Relaxed structures: Pm-3m VIr3(100) on I4/mmm TiAl3(001)

1 cell of VIr3(100) on 1 of TiAl3(001), with [001] along [100]; the film is strained by +0.4% and +0.4% in the plane and −0.2% along its normal. The learned potential PET-MAD placed the film on the substrate, for up to three pairs of terminations. DFT then relaxed up to 6 Å on each side of the interface, with the rest of the substrate held and the rest of the film rigid, and the same atoms of each slab alone.

The interface (9 Al, 12 Ir, 3 Ti and 4 V atoms), relaxed in r2SCAN+rVV10:
28
Lattice="3.8156 0 0 0 3.8156 0 0 0 40.32" pbc="T T F"
Al 3.814 3.811 7.358
Ti 1.906 1.902 7.463
Al 3.814 1.909 9.508
Al 1.904 3.814 9.508
Al 1.907 1.908 11.646
Ti 0 0 11.71
Al 1.907 0 13.829
Al 3.815 1.908 13.829
Al 0 3.815 15.886
Ti 1.908 1.907 15.996
Al 0 1.907 18.044
Al 1.908 3.815 18.044
Ir 0 3.815 19.816
V 1.908 1.907 19.985
Ir 0 1.907 21.718
Ir 1.908 3.815 21.718
Ir 3.815 3.815 23.642
V 1.91 1.907 23.72
Ir 0 1.908 25.537
Ir 1.909 3.813 25.537
V 1.908 1.906 27.433
Ir 0.001 3.814 27.433
Ir 0.001 1.907 29.301
Ir 1.908 3.814 29.302
Ir 3.813 3.813 31.223
V 1.915 1.907 31.294
Ir 1.91 0 33.001
Ir 0.007 1.905 33

The strained slab of Pm-3m VIr3(100) alone (12 Ir and 4 V atoms), relaxed in r2SCAN+rVV10:
16
Lattice="3.8156 0 0 0 3.8156 0 0 0 26.88" pbc="T T F"
Ir 0.002 3.813 6.942
V 1.91 1.907 6.962
Ir 0.001 1.906 8.749
Ir 1.91 3.814 8.749
V 1.91 1.906 10.695
Ir 0.001 3.814 10.679
Ir 0.001 1.907 12.553
Ir 1.91 3.812 12.553
V 1.909 1.905 14.449
Ir 0.002 3.814 14.449
Ir 0.002 1.907 16.317
Ir 1.909 3.813 16.318
Ir 3.814 3.812 18.239
V 1.916 1.907 18.31
Ir 1.911 0 20.017
Ir 0.008 1.905 20.016

The interface (9 Al, 12 Ir, 3 Ti and 4 V atoms), relaxed in r2SCAN+rVV10:
28
Lattice="3.8156 0 0 0 3.8156 0 0 0 40.32" pbc="T T F"
Al 3.814 3.811 7.346
Ti 1.906 1.902 7.451
Al 3.814 1.909 9.496
Al 1.904 3.814 9.496
Al 1.907 1.908 11.634
Ti 0 0 11.698
Al 1.907 0 13.811
Al 3.815 1.908 13.814
Al 3.815 0 15.897
Ti 1.907 1.908 15.956
Al 3.815 1.907 18.034
Al 1.907 3.815 18.026
Ir 1.907 1.907 19.747
Ir 3.815 3.815 19.822
Ir 3.815 1.907 21.645
V 1.907 3.815 21.593
Ir 1.907 1.907 23.537
Ir 3.815 0 23.556
Ir 3.815 1.908 25.421
V 1.907 3.815 25.421
Ir 3.814 0.001 27.318
Ir 1.907 1.906 27.317
V 1.909 3.814 29.139
Ir 3.814 1.905 29.225
Ir 1.909 1.905 31.143
Ir 3.815 3.814 31.143
V 1.91 0.001 32.894
Ir 0.003 1.902 33.008

The strained slab of Pm-3m VIr3(100) alone (12 Ir and 4 V atoms), relaxed in r2SCAN+rVV10:
16
Lattice="3.8156 0 0 0 3.8156 0 0 0 26.88" pbc="T T F"
Ir 1.906 1.907 6.885
Ir 3.814 3.815 6.885
V 1.906 3.815 8.53
Ir 3.814 1.907 8.665
Ir 1.906 1.907 10.583
Ir 3.814 3.815 10.583
Ir 3.814 1.907 12.429
V 1.906 3.814 12.43
Ir 3.813 0 14.326
Ir 1.906 1.906 14.325
V 1.908 3.814 16.147
Ir 3.813 1.905 16.233
Ir 1.908 1.904 18.151
Ir 3.814 3.813 18.151
V 1.909 0.001 19.902
Ir 0.002 1.902 20.016

The interface (9 Al, 12 Ir, 3 Ti and 4 V atoms), relaxed in r2SCAN+rVV10:
28
Lattice="3.8156 0 0 0 3.8156 0 0 0 40.32" pbc="T T F"
Al 1.906 0.002 7.298
Al 0 1.908 7.298
Ti 0.001 3.814 9.338
Al 1.907 1.908 9.397
Al 1.907 0 11.483
Al 0 1.907 11.484
Al 3.815 0.001 13.634
Ti 1.907 1.909 13.61
Al 1.906 0.002 15.775
Al 3.814 1.909 15.775
Ti 3.813 0.003 17.897
Al 1.905 1.911 18.063
Ir 1.905 0.004 19.861
Ir 3.812 1.912 19.861
V 1.905 1.912 21.628
Ir 3.812 0.004 21.731
Ir 1.904 0.004 23.636
Ir 3.812 1.912 23.636
Ir 3.812 0.004 25.501
V 1.904 1.911 25.501
Ir 1.905 0.003 27.397
Ir 3.812 1.913 27.397
V 1.906 1.911 29.218
Ir 3.811 0.002 29.304
Ir 1.906 0.001 31.223
Ir 3.813 1.911 31.222
V 1.907 1.913 32.973
Ir 0 3.815 33.087
